Relaxed surfaces of CrAu3 (Pm-3m)

Miller indices refer to the conventional cell with roughly a = 4.1 Å. A slab's termination, or an adsorbate's site, needn't be the most stable one. Unless it was free, the lattice is the bulk crystal's, which may come from another functional.

A (111) slab (12 Au and 4 Cr atoms, net moment 18.5 μB), relaxed in r2SCAN:
16
Lattice="5.7832 0 0 2.8916 5.0084 0 0 0 21.3629" pbc="T T F"
Au 4.349 2.511 7.109
Au 7.217 2.511 7.109
Au 5.783 4.995 7.109
Cr 0 0 7.176
Cr 5.783 3.339 9.441
Au 1.454 0.839 9.515
Au 4.329 0.839 9.515
Au 2.892 3.33 9.515
Au 5.783 1.679 11.848
Au 4.345 4.169 11.848
Au 7.221 4.169 11.848
Cr 2.892 1.669 11.922
Cr 0 0 14.187
Au 2.892 0.014 14.254
Au 1.458 2.497 14.254
Au 4.326 2.497 14.254

A (111) slab with H added as an adsorbate (36 Au, 12 Cr and 1 H atoms, net moment 54.8 μB), relaxed in r2SCAN with the first 24 atoms held:
49
Lattice="8.6748 5.0084 0 0 10.0168 0 0 0 21.3629" pbc="T T F"
Cr 0 0 5.926
Au 1.434 2.511 5.859
Au 4.349 2.511 5.859
Au 0 4.995 5.859
Cr 2.892 5.008 5.926
Au 5.783 4.995 5.859
Au 1.458 7.519 5.859
Au 4.326 7.519 5.859
Au 7.241 7.519 5.859
Au 2.892 10.003 5.859
Cr 5.783 10.017 5.926
Au 7.217 12.528 5.859
Cr 0 3.339 8.191
Cr 5.783 3.339 8.191
Cr 2.892 8.347 8.191
Au 1.454 0.839 8.265
Au 2.892 3.33 8.265
Au 1.438 5.848 8.265
Au 4.345 5.848 8.265
Au 7.221 5.848 8.265
Au 0 8.338 8.265
Au 5.783 8.338 8.265
Au 4.329 10.856 8.265
Au 7.237 10.856 8.265
Au 0 1.692 10.586
Au 1.44 4.163 10.617
Au 4.354 4.185 10.587
Au 7.228 4.193 10.609
Au 2.886 6.697 10.588
Au 1.447 9.202 10.609
Au 4.321 9.193 10.587
Au 7.235 9.171 10.617
Au 5.789 11.705 10.588
Cr 2.894 1.686 10.67
Cr 0 6.695 10.659
Cr 5.781 6.694 10.67
Cr 2.896 5.047 12.922
Cr 5.779 10.055 12.922
Cr 0 0.053 12.967
Au 4.325 2.523 12.985
Au 5.76 5.039 13.002
Au 0 5.101 12.975
Au 4.35 7.531 12.985
Au 1.438 7.555 12.99
Au 2.915 10.047 13.002
Au 7.237 12.564 12.99
Au 1.502 2.548 13.055
Au 7.172 7.556 13.055
H 0 1.846 13.895

A (111) slab with H added as an adsorbate (36 Au, 12 Cr and 1 H atoms, net moment 54.8 μB), relaxed in r2SCAN with the first 24 atoms held:
49
Lattice="8.6748 5.0084 0 0 10.0168 0 0 0 21.3629" pbc="T T F"
Cr 0 0 5.926
Au 1.434 2.511 5.859
Au 4.349 2.511 5.859
Au 0 4.995 5.859
Cr 2.892 5.008 5.926
Au 5.783 4.995 5.859
Au 1.458 7.519 5.859
Au 4.326 7.519 5.859
Au 7.241 7.519 5.859
Au 2.892 10.003 5.859
Cr 5.783 10.017 5.926
Au 7.217 12.528 5.859
Cr 0 3.339 8.191
Cr 5.783 3.339 8.191
Cr 2.892 8.347 8.191
Au 1.454 0.839 8.265
Au 2.892 3.33 8.265
Au 1.438 5.848 8.265
Au 4.345 5.848 8.265
Au 7.221 5.848 8.265
Au 0 8.338 8.265
Au 5.783 8.338 8.265
Au 4.329 10.856 8.265
Au 7.237 10.856 8.265
Au 0 1.686 10.609
Au 1.432 4.166 10.609
Au 4.341 4.167 10.592
Au 7.221 4.174 10.592
Au 2.887 6.684 10.592
Au 1.454 9.183 10.592
Au 4.334 9.175 10.592
Au 7.243 9.174 10.609
Au 5.788 11.693 10.592
Cr 2.888 1.671 10.671
Cr 0 6.674 10.671
Cr 5.786 6.68 10.671
Cr 2.904 5.016 12.923
Cr 0 10.002 12.923
Cr 5.771 10.024 12.923
Au 5.776 5.012 12.994
Au 1.439 7.517 12.994
Au 4.337 7.505 12.994
Au 2.899 10.02 12.994
Au 4.338 12.513 12.994
Au 7.236 12.525 12.994
Au 1.513 2.465 13.052
Au 0 5.087 13.052
Au 7.161 7.473 13.052
H 0 3.339 13.781

A (111) slab with N added as an adsorbate (36 Au, 12 Cr and 1 N atoms, net moment 52.1 μB), relaxed in r2SCAN with the first 24 atoms held:
49
Lattice="8.6748 5.0084 0 0 10.0168 0 0 0 21.3629" pbc="T T F"
Cr 0 0 5.926
Au 1.434 2.511 5.859
Au 4.349 2.511 5.859
Au 0 4.995 5.859
Cr 2.892 5.008 5.926
Au 5.783 4.995 5.859
Au 1.458 7.519 5.859
Au 4.326 7.519 5.859
Au 7.241 7.519 5.859
Au 2.892 10.003 5.859
Cr 5.783 10.017 5.926
Au 7.217 12.528 5.859
Cr 0 3.339 8.191
Cr 5.783 3.339 8.191
Cr 2.892 8.347 8.191
Au 1.454 0.839 8.265
Au 2.892 3.33 8.265
Au 1.438 5.848 8.265
Au 4.345 5.848 8.265
Au 7.221 5.848 8.265
Au 0 8.338 8.265
Au 5.783 8.338 8.265
Au 4.329 10.856 8.265
Au 7.237 10.856 8.265
Au 0.004 1.679 10.59
Au 1.439 4.164 10.59
Au 4.349 4.171 10.59
Au 7.218 4.171 10.59
Au 2.888 6.688 10.59
Au 1.453 9.173 10.59
Au 4.343 9.185 10.623
Au 7.223 9.185 10.623
Au 5.783 11.678 10.624
Cr 5.783 6.68 10.659
Cr 2.894 11.684 10.659
Cr 8.672 11.684 10.659
Cr 2.892 5.007 12.934
Cr 0 10.016 12.934
Au 1.453 2.499 12.991
Au 4.311 2.501 12.971
Au 0.011 5.031 12.971
Au 5.783 5.016 12.991
Au 1.439 7.507 12.991
Au 4.352 7.491 12.971
Au 7.214 7.491 12.971
Au 2.881 10.039 12.971
Au 7.255 12.518 12.971
Cr 5.783 10.015 13.125
N 5.783 10.022 14.668

A (111) slab with N added as an adsorbate (36 Au, 12 Cr and 1 N atoms, net moment 52.5 μB), relaxed in r2SCAN with the first 24 atoms held:
49
Lattice="8.6748 5.0084 0 0 10.0168 0 0 0 21.3629" pbc="T T F"
Cr 0 0 5.926
Au 1.434 2.511 5.859
Au 4.349 2.511 5.859
Au 0 4.995 5.859
Cr 2.892 5.008 5.926
Au 5.783 4.995 5.859
Au 1.458 7.519 5.859
Au 4.326 7.519 5.859
Au 7.241 7.519 5.859
Au 2.892 10.003 5.859
Cr 5.783 10.017 5.926
Au 7.217 12.528 5.859
Cr 0 3.339 8.191
Cr 5.783 3.339 8.191
Cr 2.892 8.347 8.191
Au 1.454 0.839 8.265
Au 2.892 3.33 8.265
Au 1.438 5.848 8.265
Au 4.345 5.848 8.265
Au 7.221 5.848 8.265
Au 0 8.338 8.265
Au 5.783 8.338 8.265
Au 4.329 10.856 8.265
Au 7.237 10.856 8.265
Au 0 1.676 10.614
Au 1.434 4.151 10.609
Au 4.352 4.168 10.571
Au 7.229 4.196 10.624
Au 2.874 6.689 10.586
Au 1.446 9.205 10.624
Au 4.322 9.176 10.571
Au 7.241 9.159 10.609
Au 5.8 11.697 10.586
Cr 2.897 1.678 10.679
Cr 0 6.687 10.666
Cr 5.777 6.686 10.679
Cr 2.893 4.998 12.918
Cr 5.781 10.006 12.918
Au 0 5.039 12.98
Au 5.728 4.989 12.989
Au 1.425 7.513 13.017
Au 4.292 7.477 12.998
Cr 0 9.965 12.964
Au 2.946 9.997 12.988
Au 4.382 12.485 12.997
Au 7.249 12.522 13.017
Au 1.591 2.544 13.052
Au 7.083 7.552 13.051
N 8.674 6.267 13.955
